Relaxed structures from a DFT study of an adlayer of C2H5 on Al-terminated γ-TiAl(110)

They can include metastable forms and reference structures, such as a clean host or a free molecule. Learned potentials proposed many of the starting structures, and made any amorphous part.

A slab (Al48C8H20Ti36), relaxed in rev-vdW-DF2 with the first 48 atoms held:
112
Lattice="12.1905 0 0 -4.0635 11.2331 0 0 0 27.5" pbc="T T F"
Al 0 1.404 6
Al 4.064 1.404 6
Al 8.127 1.404 6
Al 0 4.212 6
Al 4.064 4.212 6
Al 8.127 4.212 6
Al 0 7.021 6
Al 4.064 7.021 6
Al 8.127 7.021 6
Al 0 9.829 6
Al 4.064 9.829 6
Al 8.127 9.829 6
Ti 2.032 0 7.404
Ti 6.095 0 7.404
Ti 10.159 0 7.404
Ti 2.032 2.808 7.404
Ti 6.095 2.808 7.404
Ti 10.159 2.808 7.404
Ti -2.032 5.617 7.404
Ti 2.032 5.617 7.404
Ti 6.095 5.617 7.404
Ti -2.032 8.425 7.404
Ti 2.032 8.425 7.404
Ti 6.095 8.425 7.404
Al 0 1.404 8.808
Al 4.064 1.404 8.808
Al 8.127 1.404 8.808
Al 0 4.212 8.808
Al 4.064 4.212 8.808
Al 8.127 4.212 8.808
Al 0 7.021 8.808
Al 4.064 7.021 8.808
Al 8.127 7.021 8.808
Al 0 9.829 8.808
Al 4.064 9.829 8.808
Al 8.127 9.829 8.808
Ti 2.032 0 10.212
Ti 6.095 0 10.212
Ti 10.159 0 10.212
Ti 2.032 2.808 10.212
Ti 6.095 2.808 10.212
Ti 10.159 2.808 10.212
Ti -2.032 5.617 10.212
Ti 2.032 5.617 10.212
Ti 6.095 5.617 10.212
Ti -2.032 8.425 10.212
Ti 2.032 8.425 10.212
Ti 6.095 8.425 10.212
Al 0.012 1.404 11.613
Al 4.056 1.397 11.63
Al 0.011 4.241 11.602
Al 4.059 4.194 11.617
Al 8.124 4.187 11.648
Al 0.016 7.047 11.633
Al 4.066 7.024 11.645
Al 8.11 6.992 11.63
Al -0.001 9.836 11.635
Al 8.124 9.802 11.603
Al 4.07 9.867 11.629
Al 8.126 1.411 11.706
Ti 10.245 0.005 13.024
Ti 1.985 2.823 13.011
Ti 10.252 2.829 13.038
Ti -2.003 5.623 13.029
Ti 2.051 5.652 13.008
Ti -2.068 8.402 13.028
Ti 6.083 8.404 13.008
Ti -2.082 11.2 13.027
Ti 6.063 5.537 13.059
Ti 2.077 8.508 13.067
Ti 6.037 0.026 13.159
Ti 6.035 2.777 13.161
Al 3.948 4.206 14.314
Al 8.225 4.188 14.341
Al 0.031 4.265 14.325
Al -0.097 9.794 14.344
Al 8.103 9.777 14.326
Al 4.183 9.901 14.304
Al 3.829 1.398 14.375
Al 8.075 6.974 14.355
Al 0.052 7.051 14.354
Al 0 1.402 14.721
Al 4.066 7.041 14.683
H 6.448 0.468 15.104
C 5.788 1.401 15.142
Al 9.138 1.431 15.055
H 6.495 2.296 15.099
C 5.283 1.432 16.617
C 0.303 1.367 16.72
C 4.082 7.064 16.701
H 4.405 0.782 16.785
H 1.235 0.789 16.86
H 5.003 2.456 16.907
C 8.797 1.412 17.023
H 1.259 3.317 16.992
H 3.151 7.573 17.011
H 4.916 7.723 17.005
H 3.37 5.032 17.109
H 5.143 5.195 17.115
H 11.695 0.765 17.19
H 6.062 1.079 17.31
H 7.937 2.056 17.271
H -0.493 3.336 17.274
H 3.725 10.708 17.293
H 9.675 1.942 17.437
C 0.421 2.73 17.407
C 4.203 5.703 17.39
H 5.481 10.634 17.47
C 8.663 0.031 17.675
H 0.593 2.646 18.494
H 4.186 5.783 18.491
H 8.553 0.091 18.771

A slab (Al48C8H20Ti36), relaxed in rev-vdW-DF2 with the first 48 atoms held:
112
Lattice="12.1905 0 0 -4.0635 11.2331 0 0 0 27.5" pbc="T T F"
Al 0 1.404 6
Al 4.064 1.404 6
Al 8.127 1.404 6
Al 0 4.212 6
Al 4.064 4.212 6
Al 8.127 4.212 6
Al 0 7.021 6
Al 4.064 7.021 6
Al 8.127 7.021 6
Al 0 9.829 6
Al 4.064 9.829 6
Al 8.127 9.829 6
Ti 2.032 0 7.404
Ti 6.095 0 7.404
Ti 10.159 0 7.404
Ti 2.032 2.808 7.404
Ti 6.095 2.808 7.404
Ti 10.159 2.808 7.404
Ti -2.032 5.617 7.404
Ti 2.032 5.617 7.404
Ti 6.095 5.617 7.404
Ti -2.032 8.425 7.404
Ti 2.032 8.425 7.404
Ti 6.095 8.425 7.404
Al 0 1.404 8.808
Al 4.064 1.404 8.808
Al 8.127 1.404 8.808
Al 0 4.212 8.808
Al 4.064 4.212 8.808
Al 8.127 4.212 8.808
Al 0 7.021 8.808
Al 4.064 7.021 8.808
Al 8.127 7.021 8.808
Al 0 9.829 8.808
Al 4.064 9.829 8.808
Al 8.127 9.829 8.808
Ti 2.032 0 10.212
Ti 6.095 0 10.212
Ti 10.159 0 10.212
Ti 2.032 2.808 10.212
Ti 6.095 2.808 10.212
Ti 10.159 2.808 10.212
Ti -2.032 5.617 10.212
Ti 2.032 5.617 10.212
Ti 6.095 5.617 10.212
Ti -2.032 8.425 10.212
Ti 2.032 8.425 10.212
Ti 6.095 8.425 10.212
Al 0.015 1.41 11.61
Al 4.06 1.405 11.634
Al 0.01 4.242 11.603
Al 4.062 4.213 11.635
Al 8.124 4.167 11.627
Al 0.002 7.045 11.633
Al 4.071 7.024 11.643
Al 8.116 6.99 11.624
Al -0.001 9.838 11.635
Al 4.066 9.845 11.648
Al 8.128 9.821 11.585
Al 8.12 1.397 11.704
Ti 1.997 2.846 13.024
Ti 10.249 2.808 13.021
Ti 10.144 5.606 13.005
Ti 2.016 5.667 13.041
Ti -2.087 8.419 13.001
Ti 6.146 8.401 13.002
Ti -2.075 11.223 13.014
Ti 6.168 11.225 13.021
Ti 6.119 5.537 13.059
Ti 2.041 8.489 13.097
Ti 6.04 0.011 13.174
Ti 6.03 2.773 13.161
Al 8.237 4.135 14.3
Al -0.002 4.263 14.322
Al -0.124 9.799 14.345
Al 4.2 9.842 14.346
Al 8.124 9.822 14.287
Al 3.832 1.408 14.381
Al 3.968 4.255 14.35
Al -0.061 7.046 14.354
Al 4.124 7.035 14.364
Al 0.002 1.407 14.712
Al 8.149 6.98 14.668
H 6.452 0.47 15.118
Al 9.14 1.401 15.052
H 6.483 2.297 15.11
C 5.786 1.396 15.158
C 5.29 1.416 16.635
C 0.296 1.349 16.713
C 8.087 6.988 16.685
H 4.496 0.671 16.821
H 1.218 0.753 16.851
H 4.892 2.408 16.899
C 8.813 1.467 17.021
H 1.291 3.277 17.006
H 7.525 6.086 16.989
H 9.128 6.837 17.024
H 6.439 8.392 17.008
H 8.044 9.147 17.075
H 11.677 0.759 17.177
H 7.959 2.127 17.246
H 6.108 1.182 17.332
H -0.462 3.332 17.274
C 7.48 8.231 17.336
H 9.696 2.01 17.406
C 0.438 2.705 17.41
H 3.739 10.778 17.372
H 5.495 10.711 17.555
C 8.677 0.115 17.732
H 7.473 8.171 18.439
H 0.597 2.609 18.498
H 8.567 0.224 18.824

A slab (Al48C8H20Ti36), relaxed in rev-vdW-DF2 with the first 48 atoms held:
112
Lattice="12.1905 0 0 -4.0635 11.2331 0 0 0 27.5" pbc="T T F"
Al 0 1.404 6
Al 4.064 1.404 6
Al 8.127 1.404 6
Al 0 4.212 6
Al 4.064 4.212 6
Al 8.127 4.212 6
Al 0 7.021 6
Al 4.064 7.021 6
Al 8.127 7.021 6
Al 0 9.829 6
Al 4.064 9.829 6
Al 8.127 9.829 6
Ti 2.032 0 7.404
Ti 6.095 0 7.404
Ti 10.159 0 7.404
Ti 2.032 2.808 7.404
Ti 6.095 2.808 7.404
Ti 10.159 2.808 7.404
Ti -2.032 5.617 7.404
Ti 2.032 5.617 7.404
Ti 6.095 5.617 7.404
Ti -2.032 8.425 7.404
Ti 2.032 8.425 7.404
Ti 6.095 8.425 7.404
Al 0 1.404 8.808
Al 4.064 1.404 8.808
Al 8.127 1.404 8.808
Al 0 4.212 8.808
Al 4.064 4.212 8.808
Al 8.127 4.212 8.808
Al 0 7.021 8.808
Al 4.064 7.021 8.808
Al 8.127 7.021 8.808
Al 0 9.829 8.808
Al 4.064 9.829 8.808
Al 8.127 9.829 8.808
Ti 2.032 0 10.212
Ti 6.095 0 10.212
Ti 10.159 0 10.212
Ti 2.032 2.808 10.212
Ti 6.095 2.808 10.212
Ti 10.159 2.808 10.212
Ti -2.032 5.617 10.212
Ti 2.032 5.617 10.212
Ti 6.095 5.617 10.212
Ti -2.032 8.425 10.212
Ti 2.032 8.425 10.212
Ti 6.095 8.425 10.212
Al 0.015 1.41 11.611
Al 4.06 1.405 11.633
Al 0.01 4.24 11.602
Al 4.062 4.214 11.637
Al 8.124 4.167 11.625
Al 0.002 7.044 11.632
Al 4.072 7.024 11.646
Al 8.117 6.991 11.623
Al -0.002 9.838 11.634
Al 4.066 9.843 11.649
Al 8.128 9.821 11.587
Al 8.12 1.396 11.704
Ti 1.997 2.847 13.025
Ti 10.248 2.807 13.02
Ti 10.145 5.604 12.997
Ti 2.013 5.666 13.042
Ti -2.082 8.42 12.995
Ti 6.152 8.4 13.013
Ti -2.074 11.226 13.016
Ti 6.169 11.223 13.024
Ti 6.126 5.538 13.064
Ti 2.034 8.487 13.097
Ti 6.038 0.01 13.173
Ti 6.029 2.773 13.158
Al 8.235 4.131 14.296
Al -0.006 4.263 14.321
Al -0.124 9.8 14.347
Al 4.195 9.84 14.344
Al 8.128 9.823 14.292
Al 3.834 1.411 14.381
Al 3.97 4.256 14.351
Al -0.067 7.043 14.356
Al 4.121 7.034 14.363
Al 0.003 1.41 14.713
Al 8.158 6.98 14.671
H 6.45 0.467 15.114
C 5.793 1.401 15.148
Al 9.138 1.408 15.051
H 6.503 2.292 15.096
C 5.293 1.441 16.624
C 0.284 1.373 16.716
C 8.166 6.995 16.689
H 4.398 0.815 16.794
H 1.22 0.805 16.865
H 5.039 2.472 16.915
C 8.8 1.446 17.019
H 1.221 3.329 17.012
H 7.202 7.433 17.005
H 8.951 7.711 16.993
H 7.603 4.916 17.089
H 9.357 5.197 17.079
H 11.677 0.761 17.176
H 6.064 1.068 17.314
H 7.933 2.087 17.252
H -0.536 3.337 17.257
H 3.749 10.741 17.343
H 9.672 1.997 17.418
C 0.378 2.736 17.408
C 8.389 5.641 17.367
H 5.506 10.688 17.519
C 8.682 0.081 17.709
H 0.526 2.65 18.499
H 8.38 5.712 18.469
H 8.575 0.172 18.803

A slab (Al48C8H20Ti36), relaxed in rev-vdW-DF2 with the first 48 atoms held:
112
Lattice="12.1905 0 0 -4.0635 11.2331 0 0 0 27.5" pbc="T T F"
Al 0 1.404 6
Al 4.064 1.404 6
Al 8.127 1.404 6
Al 0 4.212 6
Al 4.064 4.212 6
Al 8.127 4.212 6
Al 0 7.021 6
Al 4.064 7.021 6
Al 8.127 7.021 6
Al 0 9.829 6
Al 4.064 9.829 6
Al 8.127 9.829 6
Ti 2.032 0 7.404
Ti 6.095 0 7.404
Ti 10.159 0 7.404
Ti 2.032 2.808 7.404
Ti 6.095 2.808 7.404
Ti 10.159 2.808 7.404
Ti -2.032 5.617 7.404
Ti 2.032 5.617 7.404
Ti 6.095 5.617 7.404
Ti -2.032 8.425 7.404
Ti 2.032 8.425 7.404
Ti 6.095 8.425 7.404
Al 0 1.404 8.808
Al 4.064 1.404 8.808
Al 8.127 1.404 8.808
Al 0 4.212 8.808
Al 4.064 4.212 8.808
Al 8.127 4.212 8.808
Al 0 7.021 8.808
Al 4.064 7.021 8.808
Al 8.127 7.021 8.808
Al 0 9.829 8.808
Al 4.064 9.829 8.808
Al 8.127 9.829 8.808
Ti 2.032 0 10.212
Ti 6.095 0 10.212
Ti 10.159 0 10.212
Ti 2.032 2.808 10.212
Ti 6.095 2.808 10.212
Ti 10.159 2.808 10.212
Ti -2.032 5.617 10.212
Ti 2.032 5.617 10.212
Ti 6.095 5.617 10.212
Ti -2.032 8.425 10.212
Ti 2.032 8.425 10.212
Ti 6.095 8.425 10.212
Al -0.005 1.405 11.607
Al 4.065 1.398 11.64
Al 8.13 1.411 11.643
Al 0.003 4.22 11.645
Al 4.056 4.193 11.627
Al 8.13 4.225 11.622
Al 0.007 7.04 11.627
Al 4.06 7.013 11.645
Al 8.124 7.008 11.622
Al -0.001 9.835 11.64
Al 4.069 9.828 11.607
Al 8.124 9.822 11.643
Ti 10.159 0 13.006
Ti 2.003 2.794 13.043
Ti 10.159 2.827 13.013
Ti -1.995 5.637 13.046
Ti 2.032 5.617 13.032
Ti 6.059 5.596 13.046
Ti 2.061 8.439 13.044
Ti 6.095 8.407 13.013
Ti 2.008 -0.001 13.051
Ti 6.119 0.001 13.051
Ti 6.118 2.809 13.053
Ti -2.054 8.424 13.053
Al -0.057 1.404 14.306
Al 8.168 4.246 14.336
Al 8.085 6.987 14.336
Al 4.12 9.829 14.306
Al 4.084 1.394 14.372
Al 4.019 4.17 14.351
Al 0.044 7.063 14.351
Al -0.021 9.839 14.372
Al 8.185 1.41 14.688
Al 0.012 4.222 14.693
Al 4.051 7.011 14.693
Al 8.069 9.823 14.688
C 8.196 1.393 16.705
C -0.017 4.196 16.709
C 4.086 7.037 16.709
C 8.065 9.84 16.705
H 7.335 0.779 17.026
H 9.104 0.839 17.006
H -0.936 4.729 17.017
H 0.832 4.82 17.042
H 3.235 6.417 17.045
H 5.003 6.501 17.014
H 4.876 9.056 17.047
H 7.155 10.39 17.009
H -3.267 10.459 17.023
H 11.393 2.174 17.051
H 0.977 2.283 17.098
H 7.235 3.317 17.129
H 9.013 3.394 17.083
H 7.259 7.836 17.086
H 9.036 7.921 17.126
H 3.101 8.956 17.099
C 0.048 2.814 17.364
C 8.156 2.765 17.385
C 4.029 8.42 17.363
C 8.113 8.469 17.385
H 8.191 2.69 18.485
H 0.011 2.867 18.466
H 4.069 8.368 18.465
H 8.082 8.544 18.486

A slab (Al48C10H25Ti36), relaxed in rev-vdW-DF2 with the first 48 atoms held:
119
Lattice="12.1905 0 0 -4.0635 11.2331 0 0 0 27.5" pbc="T T F"
Al 0 1.404 6
Al 4.064 1.404 6
Al 8.127 1.404 6
Al 0 4.212 6
Al 4.064 4.212 6
Al 8.127 4.212 6
Al 0 7.021 6
Al 4.064 7.021 6
Al 8.127 7.021 6
Al 0 9.829 6
Al 4.064 9.829 6
Al 8.127 9.829 6
Ti 2.032 0 7.404
Ti 6.095 0 7.404
Ti 10.159 0 7.404
Ti 2.032 2.808 7.404
Ti 6.095 2.808 7.404
Ti 10.159 2.808 7.404
Ti -2.032 5.617 7.404
Ti 2.032 5.617 7.404
Ti 6.095 5.617 7.404
Ti -2.032 8.425 7.404
Ti 2.032 8.425 7.404
Ti 6.095 8.425 7.404
Al 0 1.404 8.808
Al 4.064 1.404 8.808
Al 8.127 1.404 8.808
Al 0 4.212 8.808
Al 4.064 4.212 8.808
Al 8.127 4.212 8.808
Al 0 7.021 8.808
Al 4.064 7.021 8.808
Al 8.127 7.021 8.808
Al 0 9.829 8.808
Al 4.064 9.829 8.808
Al 8.127 9.829 8.808
Ti 2.032 0 10.212
Ti 6.095 0 10.212
Ti 10.159 0 10.212
Ti 2.032 2.808 10.212
Ti 6.095 2.808 10.212
Ti 10.159 2.808 10.212
Ti -2.032 5.617 10.212
Ti 2.032 5.617 10.212
Ti 6.095 5.617 10.212
Ti -2.032 8.425 10.212
Ti 2.032 8.425 10.212
Ti 6.095 8.425 10.212
Al 0.016 1.413 11.609
Al 4.058 1.397 11.628
Al 0.011 4.249 11.604
Al 4.062 4.199 11.617
Al 8.123 4.175 11.628
Al 0.009 7.044 11.638
Al 8.112 6.993 11.631
Al -0.002 9.83 11.636
Al 8.126 9.814 11.585
Al 4.068 9.857 11.63
Al 8.122 1.403 11.699
Al 4.069 7.025 11.654
Ti 10.242 0.007 13.011
Ti 1.994 2.842 13.013
Ti 10.251 2.832 13.021
Ti 6.097 5.529 13.045
Ti 10.152 5.614 13.023
Ti 2.042 5.657 13.027
Ti -2.08 8.409 13.018
Ti 6.11 8.414 13.003
Ti -2.078 11.205 13.014
Ti 2.061 8.5 13.089
Ti 6.034 0.003 13.163
Ti 6.034 2.764 13.151
Al 3.974 4.218 14.309
Al 8.211 4.151 14.299
Al 0.017 4.274 14.323
Al -0.117 9.786 14.348
Al 8.106 9.814 14.283
Al 4.201 9.886 14.305
Al 3.83 1.398 14.369
Al -0.005 7.045 14.365
Al -0.001 1.411 14.708
Al 4.295 7.034 14.726
Al 7.953 6.979 14.708
Al 9.132 1.425 15.038
H 6.442 0.459 15.109
C 5.783 1.391 15.144
H 6.49 2.285 15.097
C 5.277 1.426 16.619
C 0.298 1.356 16.707
C 4.09 7.043 16.732
C 8.119 7.019 16.717
H 4.429 0.739 16.794
H 1.224 0.767 16.845
H 4.951 2.44 16.893
C 8.791 1.439 17.006
H 1.277 3.294 16.989
H 9.066 6.509 16.97
H 3.13 7.543 16.955
H 8.903 9.04 17.035
H 3.339 5.015 17.077
H 7.306 6.378 17.106
H 4.885 7.706 17.123
H 7.131 8.934 17.117
H 11.683 0.761 17.174
H 7.936 2.094 17.243
H 5.108 5.162 17.21
H 6.071 1.121 17.317
H -0.475 3.333 17.269
H 3.713 10.741 17.301
H 9.673 1.97 17.411
C 0.431 2.715 17.4
C 4.155 5.678 17.421
C 8.065 8.402 17.369
H 5.468 10.669 17.495
C 8.649 0.069 17.68
H 0.6 2.623 18.487
H 4.062 5.752 18.518
H 8.12 8.356 18.471
H 8.53 0.15 18.774

A slab (Al48C10H25Ti36), relaxed in rev-vdW-DF2 with the first 48 atoms held:
119
Lattice="12.1905 0 0 -4.0635 11.2331 0 0 0 27.5" pbc="T T F"
Al 0 1.404 6
Al 4.064 1.404 6
Al 8.127 1.404 6
Al 0 4.212 6
Al 4.064 4.212 6
Al 8.127 4.212 6
Al 0 7.021 6
Al 4.064 7.021 6
Al 8.127 7.021 6
Al 0 9.829 6
Al 4.064 9.829 6
Al 8.127 9.829 6
Ti 2.032 0 7.404
Ti 6.095 0 7.404
Ti 10.159 0 7.404
Ti 2.032 2.808 7.404
Ti 6.095 2.808 7.404
Ti 10.159 2.808 7.404
Ti -2.032 5.617 7.404
Ti 2.032 5.617 7.404
Ti 6.095 5.617 7.404
Ti -2.032 8.425 7.404
Ti 2.032 8.425 7.404
Ti 6.095 8.425 7.404
Al 0 1.404 8.808
Al 4.064 1.404 8.808
Al 8.127 1.404 8.808
Al 0 4.212 8.808
Al 4.064 4.212 8.808
Al 8.127 4.212 8.808
Al 0 7.021 8.808
Al 4.064 7.021 8.808
Al 8.127 7.021 8.808
Al 0 9.829 8.808
Al 4.064 9.829 8.808
Al 8.127 9.829 8.808
Ti 2.032 0 10.212
Ti 6.095 0 10.212
Ti 10.159 0 10.212
Ti 2.032 2.808 10.212
Ti 6.095 2.808 10.212
Ti 10.159 2.808 10.212
Ti -2.032 5.617 10.212
Ti 2.032 5.617 10.212
Ti 6.095 5.617 10.212
Ti -2.032 8.425 10.212
Ti 2.032 8.425 10.212
Ti 6.095 8.425 10.212
Al 0.015 1.397 11.614
Al 4.057 1.41 11.618
Al 0.007 4.232 11.596
Al 4.062 4.205 11.614
Al 8.123 4.188 11.647
Al 0.012 7.036 11.609
Al 8.113 6.998 11.631
Al -0.001 9.843 11.648
Al 8.133 9.8 11.607
Al 4.065 9.865 11.634
Al 8.125 1.401 11.713
Al 4.065 7.038 11.653
Ti 1.981 2.832 13.002
Ti 10.248 2.817 13.033
Ti -2.008 5.612 13.014
Ti 2.042 5.651 12.984
Ti -2.028 8.401 13.016
Ti 6.095 8.418 13.039
Ti 2.022 8.517 13.048
Ti -2.053 11.205 13.012
Ti 6.195 11.225 13.036
Ti 6.042 2.788 13.139
Ti 6.066 5.558 13.068
Ti 6.001 0.038 13.162
Al 3.951 4.225 14.303
Al 8.225 4.184 14.339
Al 0.028 4.255 14.314
Al 0.046 7.015 14.313
Al 8.167 9.781 14.337
Al 4.141 9.905 14.299
Al 3.834 1.439 14.357
Al 8.107 6.98 14.352
Al 0.023 1.399 14.717
Al 4.039 7.054 14.671
Al -0.195 9.795 14.695
H 6.567 2.29 15.009
H 6.406 0.478 15.124
C 5.797 1.444 15.109
Al 9.145 1.421 15.061
C 5.301 1.633 16.578
H 4.254 1.317 16.747
C 0.308 1.355 16.718
C 3.908 7.115 16.685
C -0.084 9.704 16.718
H 1.223 0.752 16.866
H 5.361 2.697 16.851
H 3.325 8.019 16.938
C 8.765 1.405 17.021
H 1.313 3.28 16.992
H 2.257 5.707 16.989
H 0.319 7.561 16.963
H -1.406 7.983 17.045
H 0.931 10.021 17.019
H 3.862 4.969 17.136
H 4.932 7.288 17.063
H -0.786 10.453 17.13
H 11.681 0.775 17.184
H 5.906 1.047 17.285
H 7.914 2.066 17.253
H -0.439 3.345 17.268
C -0.396 8.33 17.317
H 3.635 10.73 17.264
C 0.459 2.716 17.405
C 3.283 5.888 17.351
H 9.647 1.911 17.456
H 5.384 10.603 17.476
C 8.582 0.025 17.665
H 3.234 5.982 18.45
H -0.33 8.326 18.419
H 0.624 2.629 18.493
H 8.451 0.086 18.759

A slab (Al48C10H25Ti36), relaxed in rev-vdW-DF2 with the first 48 atoms held:
119
Lattice="12.1905 0 0 -4.0635 11.2331 0 0 0 27.5" pbc="T T F"
Al 0 1.404 6
Al 4.064 1.404 6
Al 8.127 1.404 6
Al 0 4.212 6
Al 4.064 4.212 6
Al 8.127 4.212 6
Al 0 7.021 6
Al 4.064 7.021 6
Al 8.127 7.021 6
Al 0 9.829 6
Al 4.064 9.829 6
Al 8.127 9.829 6
Ti 2.032 0 7.404
Ti 6.095 0 7.404
Ti 10.159 0 7.404
Ti 2.032 2.808 7.404
Ti 6.095 2.808 7.404
Ti 10.159 2.808 7.404
Ti -2.032 5.617 7.404
Ti 2.032 5.617 7.404
Ti 6.095 5.617 7.404
Ti -2.032 8.425 7.404
Ti 2.032 8.425 7.404
Ti 6.095 8.425 7.404
Al 0 1.404 8.808
Al 4.064 1.404 8.808
Al 8.127 1.404 8.808
Al 0 4.212 8.808
Al 4.064 4.212 8.808
Al 8.127 4.212 8.808
Al 0 7.021 8.808
Al 4.064 7.021 8.808
Al 8.127 7.021 8.808
Al 0 9.829 8.808
Al 4.064 9.829 8.808
Al 8.127 9.829 8.808
Ti 2.032 0 10.212
Ti 6.095 0 10.212
Ti 10.159 0 10.212
Ti 2.032 2.808 10.212
Ti 6.095 2.808 10.212
Ti 10.159 2.808 10.212
Ti -2.032 5.617 10.212
Ti 2.032 5.617 10.212
Ti 6.095 5.617 10.212
Ti -2.032 8.425 10.212
Ti 2.032 8.425 10.212
Ti 6.095 8.425 10.212
Al 0.015 1.413 11.607
Al 4.059 1.398 11.63
Al 0.012 4.248 11.605
Al 4.062 4.199 11.621
Al 8.123 4.176 11.628
Al 0.009 7.043 11.636
Al 8.114 6.993 11.631
Al -0.003 9.831 11.634
Al 8.127 9.815 11.585
Al 4.068 9.856 11.627
Al 8.121 1.403 11.697
Al 4.07 7.024 11.653
Ti 10.238 0.006 13.006
Ti 1.991 2.839 13.02
Ti 10.245 2.83 13.016
Ti 6.098 5.532 13.046
Ti 10.156 5.614 13.023
Ti 2.042 5.656 13.031
Ti -2.076 8.41 13.017
Ti 6.114 8.414 13.001
Ti -2.083 11.208 13.017
Ti 2.06 8.498 13.082
Ti 6.036 0.004 13.16
Ti 6.036 2.765 13.155
Al 3.974 4.221 14.314
Al 8.212 4.153 14.3
Al 0.017 4.269 14.323
Al -0.114 9.787 14.343
Al 8.11 9.819 14.283
Al 4.197 9.883 14.298
Al 3.832 1.394 14.37
Al -0.005 7.045 14.364
Al -0.001 1.413 14.718
Al 4.279 7.035 14.726
Al 7.953 6.983 14.708
Al 9.119 1.422 15.029
H 6.457 0.459 15.099
C 5.785 1.383 15.147
H 6.478 2.289 15.102
C 5.298 1.387 16.627
C 0.165 1.381 16.738
C 8.136 7.031 16.716
C 4.142 7.085 16.738
H 4.547 0.604 16.819
H 2.044 0.278 16.931
H 4.852 2.359 16.89
C 8.777 1.411 16.996
H 2.235 2.043 16.954
H 2.047 6.518 17.023
H 9.078 6.51 16.964
H 2.312 8.266 16.968
H -3.241 9.044 17.014
H 11.714 0.563 17.113
H -0.277 2.318 17.123
H 4.566 6.134 17.113
H 7.316 6.405 17.113
H 4.837 7.878 17.073
H 7.175 8.96 17.115
H 7.939 2.083 17.245
C 1.583 1.217 17.285
H 6.132 1.203 17.318
C 2.747 7.316 17.323
H 3.661 10.727 17.259
H 9.671 1.912 17.409
C 8.106 8.419 17.36
H 5.414 10.621 17.454
C 8.605 0.034 17.648
H 1.609 1.2 18.389
H 2.758 7.349 18.426
H 8.171 8.378 18.462
H 8.487 0.098 18.743

A slab (Al48C10H25Ti36), relaxed in rev-vdW-DF2 with the first 48 atoms held:
119
Lattice="12.1905 0 0 -4.0635 11.2331 0 0 0 27.5" pbc="T T F"
Al 0 1.404 6
Al 4.064 1.404 6
Al 8.127 1.404 6
Al 0 4.212 6
Al 4.064 4.212 6
Al 8.127 4.212 6
Al 0 7.021 6
Al 4.064 7.021 6
Al 8.127 7.021 6
Al 0 9.829 6
Al 4.064 9.829 6
Al 8.127 9.829 6
Ti 2.032 0 7.404
Ti 6.095 0 7.404
Ti 10.159 0 7.404
Ti 2.032 2.808 7.404
Ti 6.095 2.808 7.404
Ti 10.159 2.808 7.404
Ti -2.032 5.617 7.404
Ti 2.032 5.617 7.404
Ti 6.095 5.617 7.404
Ti -2.032 8.425 7.404
Ti 2.032 8.425 7.404
Ti 6.095 8.425 7.404
Al 0 1.404 8.808
Al 4.064 1.404 8.808
Al 8.127 1.404 8.808
Al 0 4.212 8.808
Al 4.064 4.212 8.808
Al 8.127 4.212 8.808
Al 0 7.021 8.808
Al 4.064 7.021 8.808
Al 8.127 7.021 8.808
Al 0 9.829 8.808
Al 4.064 9.829 8.808
Al 8.127 9.829 8.808
Ti 2.032 0 10.212
Ti 6.095 0 10.212
Ti 10.159 0 10.212
Ti 2.032 2.808 10.212
Ti 6.095 2.808 10.212
Ti 10.159 2.808 10.212
Ti -2.032 5.617 10.212
Ti 2.032 5.617 10.212
Ti 6.095 5.617 10.212
Ti -2.032 8.425 10.212
Ti 2.032 8.425 10.212
Ti 6.095 8.425 10.212
Al 0.015 1.398 11.614
Al 4.057 1.41 11.618
Al 0.007 4.232 11.596
Al 4.062 4.205 11.614
Al 8.123 4.188 11.647
Al 0.012 7.036 11.609
Al 8.113 6.998 11.631
Al -0.002 9.843 11.648
Al 8.133 9.8 11.607
Al 4.065 9.865 11.634
Al 8.125 1.401 11.713
Al 4.065 7.039 11.653
Ti 1.981 2.832 13.002
Ti 10.247 2.817 13.033
Ti -2.008 5.612 13.014
Ti 2.042 5.651 12.984
Ti -2.028 8.401 13.016
Ti 6.095 8.418 13.039
Ti 2.021 8.517 13.049
Ti -2.053 11.206 13.012
Ti 6.195 11.225 13.036
Ti 6.043 2.788 13.139
Ti 6.066 5.558 13.068
Ti 6.001 0.037 13.162
Al 3.951 4.224 14.303
Al 8.225 4.184 14.339
Al 0.028 4.255 14.314
Al 0.045 7.015 14.314
Al 8.168 9.781 14.338
Al 4.141 9.905 14.3
Al 3.834 1.439 14.356
Al 8.107 6.98 14.352
Al 0.023 1.399 14.717
Al 4.039 7.054 14.671
Al -0.195 9.796 14.695
H 6.568 2.29 15.008
H 6.407 0.477 15.122
C 5.798 1.444 15.108
Al 9.146 1.421 15.062
C 5.302 1.633 16.577
H 4.254 1.32 16.746
C 0.308 1.358 16.719
C 3.908 7.11 16.686
C -0.092 9.707 16.719
H 1.228 0.762 16.866
H 5.366 2.696 16.852
H 3.342 8.024 16.942
C 8.766 1.403 17.023
H 1.299 3.291 16.992
H 2.231 5.732 16.982
H 0.286 7.56 16.968
H -1.435 8.001 17.043
H 0.924 10.013 17.023
H 3.821 4.964 17.129
H 4.935 7.263 17.065
H -0.788 10.464 17.126
H 11.686 0.772 17.184
H 5.905 1.043 17.283
H 7.915 2.064 17.255
H -0.454 3.343 17.267
C 3.26 5.892 17.346
C -0.422 8.337 17.318
H 3.636 10.728 17.264
C 0.449 2.72 17.405
H 9.648 1.909 17.457
H 5.385 10.601 17.475
C 8.583 0.023 17.666
H 3.211 5.983 18.445
H -0.36 8.334 18.42
H 0.615 2.635 18.493
H 8.452 0.083 18.759
